Relaxed structures from a DFT study of an O vacancy in a stack of orthorhombic Hf0.5Zr0.5O2 between W(001) electrodes

They can include metastable forms and reference structures, such as a clean host or a free molecule. Learned potentials proposed many of the starting structures, and made any amorphous part.

A periodic cell (Hf30O119W78Zr30, net moment 1 μB), relaxed in HSE06:
257
Lattice="11.3919 0 0 0.3881 11.6729 0 0.2704 -0.4301 26.0584" pbc="T T T"
W 10.212 6.924 0.03
W 9.462 11.431 0.048
W 10.858 2.385 0.07
W 3.927 3.294 0.105
W 8.261 4.195 0.058
W 11.259 0.166 1.447
W 8.683 1.988 1.427
W 10.542 4.686 1.426
W 9.807 9.138 1.439
W 2.803 10.031 1.414
W 7.244 10.934 1.431
W 4.223 1.083 1.509
W 1.694 2.869 1.457
W 6.128 3.763 1.46
W 3.586 5.528 1.505
W 7.984 6.474 1.457
W 0.993 7.379 1.463
W 5.431 8.279 1.511
W 2.075 0.617 3.099
W 6.473 1.526 3.061
W 10.894 2.432 3.088
W 3.901 3.324 3.135
W 8.336 4.224 3.113
W 1.333 5.1 3.062
W 5.784 6.017 3.082
W 10.177 6.915 3.102
W 3.205 7.785 3.063
W 7.615 8.7 3.094
W 0.638 9.595 3.103
W 5.021 10.479 3.064
W 9.458 11.386 3.084
W 7.25 10.958 4.524
W 11.284 0.177 4.589
W 4.281 1.069 4.59
W 8.698 1.991 4.582
W 1.718 2.873 4.588
W 6.127 3.775 4.587
W 10.513 4.686 4.604
W 3.547 5.557 4.627
W 7.977 6.483 4.639
W 0.994 7.351 4.612
W 5.408 8.245 4.641
W 9.841 9.149 4.636
W 2.839 10.045 4.585
W 6.514 1.571 6.209
W 10.905 2.439 6.182
W 1.295 5.049 6.204
W 5.762 5.96 6.189
W 3.179 7.8 6.197
W 7.637 8.792 6.224
W 0.685 9.623 6.226
W 5.031 10.451 6.193
W 9.456 11.385 6.173
W 2.085 0.604 6.271
W 3.909 3.346 6.265
W 8.274 4.237 6.269
W 10.167 6.9 6.293
W 7.235 11.033 7.484
W 4.33 1.074 7.578
W 1.703 2.858 7.648
W 11.122 0.145 7.667
W 8.96 1.993 7.686
W 6.048 3.806 7.724
W 10.361 4.655 7.731
W 1.024 7.335 7.672
W 2.95 9.967 7.707
W 3.462 5.592 7.817
W 7.906 6.837 7.811
W 5.408 7.87 7.826
W 10.171 9.135 7.906
O 1.928 6.213 9.249
O 9.91 1.012 9.33
O 4.433 6.864 9.29
O 7.197 11.093 9.39
O 4.404 0.986 9.58
O 0.935 2.474 9.637
Hf 2.368 0.725 9.734
O 6.077 3.388 9.707
O 10.988 4.819 9.739
O 3.189 10.343 9.674
O 9.688 9.698 9.8
Hf 7.734 9.161 9.938
Hf 6.341 1.316 10.231
Hf 1.74 4.349 10.218
Hf 9.106 5.918 10.184
Hf 10.341 2.838 10.296
Hf 5.467 5.26 10.336
Hf 4.26 8.784 10.373
Hf 0.916 7.52 10.539
Hf 11.02 11.121 10.523
O 3.548 4.634 11.255
O 6.062 9.166 11.256
O 1.116 -0.085 11.377
O 10.497 6.91 11.378
O 11.788 9.265 11.444
O 2.629 2.066 11.476
O 7.877 2.204 11.452
O 7.376 5.849 11.474
O 9.389 4.307 11.557
O 2.653 8.131 11.571
O 4.927 6.903 11.679
O 7.436 11.446 11.669
O 10.412 1.353 11.813
O 1.4 5.926 11.849
O 8.321 8.373 11.849
O 0.482 3.557 11.895
O 5.212 1.356 12.055
O 3.964 10.385 12.099
O 5.738 4.115 12.215
O 9.946 10.695 12.282
Zr 0.967 1.666 12.679
Zr 4.113 2.924 12.669
Zr 7.66 3.95 12.702
Zr 6.587 7.582 12.714
Zr 2.095 9.963 12.713
Zr 8.498 0.674 12.783
Zr 11.015 5.214 12.812
Zr 3.304 6.286 12.765
Zr 10.114 8.716 12.759
Zr 5.771 11.034 12.773
O 10.433 6.961 13.938
O 5.975 9.257 13.936
O 1.091 -0.056 13.953
O 2.611 2.112 14.019
O 9.485 4.475 14.05
O 3.449 4.608 13.966
O 0.562 9.116 14.015
O 7.959 2.342 14.055
O 5.019 6.767 14.12
O 7.1 -0.194 14.155
O 11.554 2.636 14.436
O 2.563 7.319 14.406
O 7.064 4.992 14.499
O 0.817 5.249 14.514
O 7.762 7.571 14.454
O 4.652 0.252 14.583
O 9.79 0.65 14.597
O 5.263 2.899 14.599
O 9.514 9.559 14.606
O 3.202 9.89 14.588
Hf 9.683 2.628 15.248
Hf 11.206 10.711 15.243
Hf 2.75 0.223 15.304
Hf 1.868 3.635 15.296
Hf 5.17 4.891 15.29
Hf 8.73 6.015 15.309
Hf 0.682 7.284 15.278
Hf 4.274 8.331 15.33
Hf 7.593 9.598 15.305
Hf 6.332 1.359 15.377
O 10.33 6.712 16.448
O 3.395 4.388 16.537
O 5.822 9.039 16.534
O 0.909 -0.222 16.564
O 2.491 1.902 16.559
O 8.022 1.982 16.608
O 9.355 4.232 16.575
O 11.827 8.935 16.64
O 7.285 11.208 16.627
O 4.909 6.565 16.665
O 0.591 3.576 16.958
O 5.895 3.936 17.048
O 1.371 6.272 17.008
O 3.109 8.337 17.049
O 8.266 8.603 17.015
O 10.06 10.742 16.951
O 5.207 1.342 17.111
O 7.637 6.008 17.097
O 3.749 10.946 17.067
Zr 11.009 5.189 17.738
Zr 10.094 8.723 17.822
Zr 8.564 0.423 17.916
Zr 0.888 1.591 17.912
Zr 4.139 2.907 17.879
Zr 7.721 3.961 17.899
Zr 3.203 6.353 17.887
Zr 6.545 7.553 17.886
Zr 2.061 9.889 17.914
Zr 5.599 11.004 17.872
O 10.448 6.996 18.935
O 2.529 2.357 19.043
O 7.013 -0.118 19.144
O 1.343 -0.023 19.091
O 9.536 4.486 19.115
O 3.629 4.715 19.076
O 6.012 9.36 19.102
O 8.019 2.298 19.208
O 9.976 0.663 19.349
O 5.112 6.912 19.307
O 9.408 9.924 19.34
O 0.547 9.201 19.371
O 11.509 2.669 19.527
O 0.88 5.273 19.455
O 4.616 0.348 19.596
O 7.073 4.982 19.62
O 2.639 7.317 19.634
O 7.896 7.692 19.565
O 3.384 9.802 19.607
O 5.298 2.917 19.67
Hf 0.68 7.209 20.225
Hf 8.847 6.081 20.332
Hf 7.611 9.666 20.292
Hf 9.683 2.575 20.432
Hf 1.764 3.692 20.382
Hf 5.168 5.029 20.388
Hf 2.87 -0.029 20.545
Hf 6.424 1.369 20.474
Hf 11.065 10.75 20.603
Hf 4.345 8.353 20.689
O 10.438 6.677 21.42
O 2.51 1.806 21.626
O 3.309 4.412 21.623
O 1.411 11.226 21.636
O 7.507 11.198 21.615
O 9.446 4.324 21.723
O 6.192 8.892 21.722
O 10.263 1.02 21.844
O 7.938 2.202 21.795
O 1.348 6.297 21.915
O 4.832 6.513 21.919
O 10.26 9.568 21.881
O 0.524 3.396 22.014
O 5.802 3.856 22.013
O 7.645 6.224 21.994
O 5.181 1.145 22.103
O 4.097 10.655 22.136
O 3.044 8.235 22.294
Zr 4.142 2.778 22.532
Zr 7.599 4.294 22.741
Zr 0.778 1.295 22.756
Zr 11.189 5.308 22.797
Zr 6.018 10.952 23.029
Zr 3.048 6.299 23.079
Zr 6.413 7.396 23.379
Zr 8.873 1.217 23.532
Zr 2.85 9.767 23.752
O 6.938 0.665 24.026
O 1.528 5.054 23.996
O 8.061 8.398 23.988
Zr 10.171 8.928 23.998
O 0.892 9.198 24.016
O 1.914 0.204 24.072
O 6.601 5.421 24.133
O 10.397 6.629 24.096
O 5.287 9.336 24.138
O 9.764 11.006 24.095
O 10.856 1.855 24.195
O 8.513 3.257 24.214
O 3.83 3.228 24.326
W 6.474 0.761 25.921
W 1.774 5.032 25.911
W 5.212 10.178 25.946
W 2.392 0.073 26.028
W 5.99 5.811 25.965
W 3.653 7.141 25.965
W 7.841 8.214 26.037
W 0.912 9.171 26.047

A periodic cell (Hf30O119W78Zr30), relaxed in HSE06:
257
Lattice="11.3919 0 0 0.3881 11.6729 0 0.2704 -0.4301 26.0584" pbc="T T T"
W 10.795 2.301 0.029
W 8.263 4.154 0.038
W 10.185 6.879 0.039
W 0.649 9.573 0.004
W 9.432 11.409 0.035
W 3.898 3.289 0.102
W 11.24 0.141 1.435
W 8.661 1.962 1.425
W 1.666 2.849 1.438
W 6.112 3.746 1.449
W 10.52 4.651 1.417
W 9.794 9.121 1.44
W 2.799 10.017 1.413
W 7.228 10.916 1.432
W 4.207 1.069 1.499
W 3.569 5.526 1.503
W 7.97 6.451 1.454
W 0.98 7.361 1.473
W 5.418 8.257 1.516
W 2.055 0.606 3.09
W 6.449 1.511 3.059
W 10.871 2.413 3.074
W 3.878 3.312 3.127
W 8.315 4.204 3.104
W 1.314 5.084 3.062
W 5.764 6 3.079
W 10.157 6.895 3.102
W 3.19 7.776 3.067
W 7.599 8.684 3.094
W 0.619 9.583 3.107
W 5.006 10.466 3.062
W 9.437 11.37 3.081
W 7.231 10.947 4.524
W 11.263 0.164 4.583
W 4.262 1.059 4.585
W 8.678 1.977 4.58
W 1.695 2.86 4.579
W 6.105 3.764 4.582
W 10.493 4.67 4.598
W 3.525 5.546 4.626
W 7.957 6.469 4.637
W 0.973 7.339 4.611
W 5.391 8.235 4.642
W 9.822 9.136 4.636
W 2.822 10.038 4.584
W 6.492 1.562 6.207
W 10.884 2.429 6.176
W 1.274 5.039 6.203
W 5.741 5.952 6.189
W 3.16 7.794 6.195
W 7.617 8.786 6.223
W 0.663 9.617 6.228
W 5.011 10.445 6.194
W 9.434 11.378 6.172
W 2.065 0.597 6.268
W 3.886 3.337 6.261
W 8.252 4.226 6.263
W 10.144 6.891 6.292
W 7.217 11.028 7.488
W 4.307 1.068 7.578
W 1.68 2.848 7.644
W 11.107 0.139 7.665
W 8.945 1.992 7.685
W 6.026 3.801 7.718
W 10.339 4.647 7.726
W 1.006 7.335 7.668
W 2.93 9.959 7.71
W 3.447 5.594 7.814
W 7.888 6.835 7.809
W 5.392 7.871 7.827
W 10.149 9.131 7.909
O 1.909 6.227 9.245
O 9.896 1.022 9.332
O 4.412 6.871 9.292
O 7.19 11.1 9.399
O 4.385 0.989 9.585
O 0.931 2.484 9.644
Hf 2.35 0.729 9.739
O 6.058 3.396 9.707
O 10.978 4.83 9.731
O 3.172 10.35 9.679
O 9.674 9.691 9.812
Hf 7.713 9.162 9.937
Hf 6.319 1.326 10.229
Hf 1.724 4.369 10.198
Hf 9.099 5.927 10.17
Hf 10.335 2.849 10.289
Hf 5.438 5.269 10.325
Hf 4.248 8.794 10.368
Hf 0.907 7.545 10.533
Hf 11.006 11.126 10.509
O 3.515 4.64 11.263
O 6.045 9.172 11.262
O 1.09 -0.075 11.388
O 7.854 2.214 11.448
O 10.486 6.927 11.367
O 2.615 2.048 11.506
O 9.379 4.317 11.543
O 7.366 5.862 11.47
O 11.776 9.28 11.452
O 2.643 8.152 11.574
O 4.914 6.906 11.686
O 7.411 11.462 11.688
O 10.39 1.383 11.826
O 0.479 3.578 11.887
O 1.385 5.954 11.852
O 8.302 8.383 11.86
O 5.196 1.384 12.065
O 3.949 10.411 12.11
O 5.706 4.136 12.205
O 9.934 10.724 12.281
Zr 0.941 1.681 12.682
Zr 4.085 2.944 12.678
Zr 7.628 3.984 12.663
Zr 6.562 7.608 12.721
Zr 10.098 8.738 12.744
Zr 2.086 9.986 12.723
Zr 8.477 0.688 12.782
Zr 11.012 5.23 12.793
Zr 3.284 6.303 12.77
Zr 5.743 11.07 12.795
O 10.407 6.981 13.928
O 5.964 9.292 13.949
O 1.072 -0.031 13.97
O 7.942 2.381 14.029
O 9.448 4.506 14.021
O 3.426 4.632 13.981
O 0.546 9.138 14.024
O 2.575 2.145 14.054
O 4.996 6.801 14.135
O 7.085 -0.152 14.176
O 11.512 2.682 14.415
O 2.542 7.35 14.399
O 7.041 5.033 14.479
O 0.782 5.26 14.518
O 7.734 7.611 14.479
O 4.627 0.295 14.605
O 5.247 2.93 14.592
O 9.492 9.588 14.578
O 3.188 9.923 14.604
O 9.796 0.701 14.668
Hf 9.624 2.722 15.17
Hf 2.71 0.268 15.34
Hf 1.834 3.634 15.328
Hf 5.154 4.92 15.287
Hf 8.703 6.056 15.301
Hf 0.657 7.311 15.258
Hf 4.256 8.365 15.342
Hf 7.593 9.63 15.313
Hf 11.195 10.72 15.256
Hf 6.3 1.399 15.39
O 10.305 6.75 16.444
O 9.324 4.266 16.541
O 5.814 9.055 16.548
O 0.881 -0.199 16.6
O 2.488 1.934 16.614
O 8.078 1.999 16.584
O 3.371 4.412 16.552
O 7.266 11.239 16.64
O 4.907 6.586 16.696
O 11.794 8.945 16.666
O 1.365 6.248 16.932
O 9.997 10.711 16.92
O 0.446 3.475 16.951
O 5.92 3.94 17.007
O 3.074 8.348 17.049
O 8.278 8.654 17.048
O 5.213 1.372 17.128
O 7.639 6.044 17.111
O 3.739 10.961 17.072
Zr 11.014 5.224 17.684
Zr 8.528 0.414 17.891
Zr 4.137 2.949 17.912
Zr 7.713 3.98 17.885
Zr 3.182 6.347 17.866
Zr 6.552 7.597 17.912
Zr 10.091 8.761 17.879
Zr 2.067 9.923 17.917
Zr 5.584 11.025 17.887
Zr 0.902 1.679 18.116
O 10.246 1.25 18.496
O 10.527 6.98 18.933
O 3.825 4.81 19.04
O 2.532 2.554 19.1
O 9.591 4.47 19.092
O 6.108 9.409 19.092
O 7.012 -0.083 19.187
O 1.39 -0.003 19.181
O 7.999 2.28 19.203
O 0.994 5.26 19.29
O 5.251 6.994 19.418
O 0.587 9.156 19.394
O 9.522 10.224 19.373
O 4.596 0.395 19.573
O 5.366 2.939 19.649
O 7.152 5.012 19.61
O 2.713 7.309 19.636
O 8.109 7.801 19.561
O 3.439 9.794 19.569
O 11.621 2.715 19.819
Hf 0.766 7.11 20.214
Hf 8.915 6.093 20.338
Hf 7.666 9.709 20.318
Hf 9.682 2.623 20.355
Hf 5.252 5.066 20.431
Hf 6.435 1.417 20.476
Hf 2.938 -0.075 20.604
Hf 1.77 3.838 20.581
Hf 11.156 10.583 20.737
Hf 4.328 8.384 20.771
O 10.546 6.624 21.433
O 10.284 0.879 21.576
O 3.497 4.339 21.615
O 2.546 1.758 21.654
O 9.512 4.29 21.687
O 1.454 5.843 21.695
O 6.285 8.899 21.716
O 1.501 11.086 21.728
O 7.656 11.194 21.697
O 8.009 2.186 21.754
O 10.357 9.38 21.906
O 5.902 3.749 22.003
O 7.683 6.193 21.963
O 4.853 6.547 21.978
O 5.158 1.025 22.071
O 4.163 10.43 22.064
O 0.61 3.34 22.25
O 2.861 8.142 22.26
Zr 4.198 2.711 22.56
Zr 0.785 1.239 22.738
Zr 7.662 4.258 22.751
Zr 11.218 5.243 22.841
Zr 6.084 10.88 23.042
Zr 3.081 6.304 23.169
Zr 8.829 1.092 23.446
Zr 6.436 7.36 23.393
Zr 2.787 9.733 23.743
O 6.91 0.683 24.019
O 1.532 5.186 24.034
O 8.074 8.357 24.001
O 0.862 9.176 24.031
O 1.953 0.19 24.055
O 10.786 1.668 24.125
O 6.653 5.383 24.129
O 10.391 6.586 24.091
Zr 10.166 8.828 24.081
O 5.361 9.27 24.144
O 9.717 10.912 24.062
O 8.541 3.177 24.194
O 3.817 3.245 24.32
W 6.464 0.741 25.925
W 3.673 7.168 25.949
W 5.221 10.145 25.933
W 2.394 0.053 26.02
W 1.751 5.009 25.959
W 5.993 5.791 25.961
W 7.832 8.181 26.044

A periodic cell (Hf30O119W78Zr30), relaxed in HSE06:
257
Lattice="11.3919 0 0 0.3881 11.6729 0 0.2704 -0.4301 26.0584" pbc="T T T"
W 10.23 6.938 0.027
W 9.478 11.44 0.049
W 10.867 2.388 0.074
W 3.934 3.302 0.108
W 8.26 4.197 0.054
W 8.688 1.992 1.425
W 10.55 4.694 1.426
W 9.813 9.146 1.438
W 2.806 10.037 1.416
W 7.25 10.939 1.428
W 11.27 0.178 1.453
W 4.237 1.093 1.513
W 1.705 2.883 1.464
W 6.136 3.77 1.46
W 3.597 5.537 1.503
W 7.993 6.48 1.457
W 1.005 7.388 1.462
W 5.432 8.289 1.517
W 2.082 0.622 3.1
W 6.481 1.532 3.062
W 10.9 2.44 3.091
W 3.908 3.33 3.137
W 8.343 4.232 3.113
W 1.338 5.109 3.063
W 5.79 6.024 3.082
W 10.183 6.923 3.099
W 3.209 7.793 3.068
W 7.62 8.706 3.091
W 0.644 9.6 3.103
W 5.027 10.487 3.063
W 9.465 11.391 3.084
W 7.255 10.964 4.522
W 11.291 0.183 4.59
W 4.288 1.075 4.592
W 8.704 1.998 4.581
W 1.726 2.88 4.59
W 6.134 3.782 4.587
W 10.519 4.693 4.604
W 3.552 5.563 4.628
W 7.983 6.488 4.64
W 0.999 7.357 4.613
W 5.413 8.25 4.643
W 9.846 9.155 4.635
W 2.845 10.052 4.586
W 6.52 1.578 6.209
W 10.911 2.445 6.185
W 1.298 5.055 6.204
W 5.767 5.966 6.189
W 3.183 7.806 6.202
W 7.642 8.797 6.222
W 0.69 9.626 6.225
W 5.038 10.455 6.191
W 9.463 11.39 6.17
W 2.091 0.61 6.272
W 3.917 3.351 6.266
W 8.28 4.242 6.27
W 10.172 6.906 6.292
W 7.243 11.038 7.482
W 4.336 1.079 7.577
W 1.713 2.872 7.649
W 11.124 0.147 7.668
W 8.967 1.995 7.683
W 6.05 3.811 7.726
W 10.365 4.658 7.731
W 1.03 7.336 7.672
W 2.955 9.979 7.703
W 3.461 5.592 7.821
W 7.911 6.844 7.812
W 5.411 7.864 7.827
W 10.171 9.144 7.903
O 9.917 1.009 9.326
O 1.926 6.218 9.253
O 4.437 6.862 9.292
O 7.193 11.097 9.383
O 4.401 0.994 9.575
O 0.942 2.479 9.628
Hf 2.369 0.726 9.744
O 6.079 3.388 9.705
O 10.981 4.816 9.736
O 3.192 10.345 9.668
O 9.69 9.707 9.791
Hf 7.737 9.168 9.944
Hf 6.341 1.316 10.245
Hf 1.737 4.353 10.236
Hf 9.099 5.915 10.198
Hf 10.34 2.833 10.304
Hf 5.472 5.255 10.354
Hf 4.252 8.781 10.384
Hf 11.018 11.123 10.545
Hf 0.907 7.515 10.552
O 6.06 9.163 11.247
O 3.551 4.634 11.255
O 1.121 -0.089 11.381
O 7.88 2.2 11.445
O 10.488 6.905 11.383
O 2.624 2.07 11.476
O 9.38 4.296 11.549
O 7.368 5.85 11.47
O 11.779 9.261 11.456
O 2.643 8.128 11.572
O 4.92 6.906 11.681
O 7.425 11.444 11.658
O 10.416 1.34 11.808
O 1.396 5.918 11.847
O 8.321 8.373 11.845
O 0.472 3.552 11.893
O 5.206 1.354 12.051
O 3.957 10.364 12.094
O 5.744 4.108 12.221
O 9.926 10.69 12.271
Zr 0.969 1.663 12.691
Zr 4.113 2.926 12.677
Zr 7.672 3.937 12.736
Zr 6.586 7.578 12.717
Zr 2.088 9.96 12.736
Zr 8.487 0.677 12.785
Zr 11.002 5.203 12.837
Zr 3.299 6.284 12.774
Zr 10.106 8.718 12.779
Zr 5.763 11.025 12.768
O 10.448 6.969 13.943
O 5.971 9.25 13.927
O 1.091 -0.051 13.961
O 2.61 2.114 14.021
O 9.461 4.509 14.033
O 3.438 4.609 13.969
O 0.553 9.131 14.032
O 7.084 -0.205 14.133
O 7.956 2.328 14.06
O 5.01 6.765 14.118
O 11.546 2.624 14.438
O 2.55 7.32 14.401
O 7.764 7.566 14.446
O 7.046 4.988 14.513
O 0.808 5.241 14.525
O 4.635 0.241 14.566
O 9.756 0.615 14.577
O 5.245 2.899 14.597
O 9.506 9.556 14.616
O 3.197 9.883 14.591
Hf 2.748 0.216 15.322
Hf 9.722 2.544 15.347
Hf 1.858 3.627 15.305
Hf 5.159 4.883 15.302
Hf 8.728 6.003 15.309
Hf 0.675 7.287 15.293
Hf 4.266 8.323 15.331
Hf 7.585 9.598 15.301
Hf 11.195 10.717 15.277
Hf 6.321 1.356 15.354
O 3.377 4.372 16.544
O 10.316 6.713 16.455
O 5.817 9.045 16.521
O 2.43 1.887 16.56
O 7.916 2.039 16.595
O 9.348 4.243 16.569
O 7.296 11.229 16.596
O 1.317 11.392 16.564
O 4.89 6.563 16.652
O 11.818 8.912 16.652
O 0.596 3.588 16.973
O 1.358 6.269 17.024
O 3.104 8.32 17.049
O 8.245 8.607 17.024
O 10.055 10.697 16.992
O 5.168 1.335 17.086
O 5.854 3.953 17.081
O 7.62 6.001 17.095
O 3.752 10.938 17.086
Zr 10.991 5.178 17.745
Zr 8.629 0.501 17.839
Zr 10.077 8.701 17.835
Zr 0.762 1.561 17.854
Zr 4.106 2.876 17.888
Zr 7.708 3.954 17.88
Zr 3.194 6.333 17.886
Zr 6.533 7.542 17.869
Zr 2.053 9.867 17.915
Zr 5.623 11.005 17.851
O 10.424 6.969 18.945
O 1.229 -0.055 19.1
O 7.042 -0.149 19.105
O 2.552 2.241 19.087
O 9.525 4.467 19.117
O 3.569 4.674 19.086
O 5.959 9.338 19.094
O 7.995 2.301 19.197
O 5.088 6.875 19.273
O 9.896 0.621 19.427
O 0.56 9.162 19.363
O 9.445 9.809 19.433
O 11.509 2.629 19.538
O 0.865 5.254 19.483
O 4.647 0.325 19.598
O 7.07 4.968 19.637
O 2.641 7.305 19.639
O 7.85 7.671 19.554
O 3.352 9.824 19.624
O 5.28 2.907 19.68
Hf 0.671 7.199 20.222
Hf 7.591 9.674 20.249
Hf 8.838 6.076 20.316
Hf 6.438 1.342 20.435
Hf 9.667 2.561 20.412
Hf 1.782 3.649 20.353
Hf 5.155 5.01 20.367
Hf 2.834 0.036 20.474
Hf 4.352 8.352 20.634
Hf 11.118 10.739 20.581
O 10.429 6.664 21.417
O 2.521 1.823 21.645
O 3.295 4.431 21.632
O 7.517 11.189 21.595
O 9.45 4.319 21.726
O 6.183 8.91 21.709
O 1.447 11.248 21.656
O 7.943 2.199 21.789
O 10.283 1.035 21.87
O 4.845 6.518 21.892
O 10.42 9.554 21.937
O 0.55 3.418 22.02
O 5.8 3.891 22.013
O 7.666 6.241 22.005
O 1.337 6.385 21.958
O 5.229 1.182 22.099
O 4.094 10.755 22.13
O 3.097 8.271 22.284
Zr 4.158 2.788 22.522
Zr 7.605 4.296 22.725
Zr 0.783 1.324 22.757
Zr 11.197 5.311 22.783
Zr 3.062 6.312 23.038
Zr 6.016 10.972 22.994
Zr 6.431 7.409 23.344
Zr 8.882 1.224 23.521
Zr 2.88 9.831 23.691
O 6.951 0.653 24.024
O 1.545 5.063 23.995
O 8.074 8.41 23.991
Zr 10.218 8.933 23.96
O 0.939 9.212 24.034
O 1.914 0.236 24.094
O 6.599 5.434 24.123
O 10.405 6.639 24.098
O 5.27 9.369 24.123
O 9.757 11 24.102
O 10.858 1.873 24.207
O 8.496 3.258 24.214
O 3.865 3.218 24.327
W 6.488 0.761 25.919
W 1.774 5.039 25.902
W 6.008 5.827 25.948
W 5.209 10.189 25.938
W 2.419 0.091 26.033
W 3.668 7.134 25.973
W 7.822 8.206 26.032
W 0.91 9.185 26.048
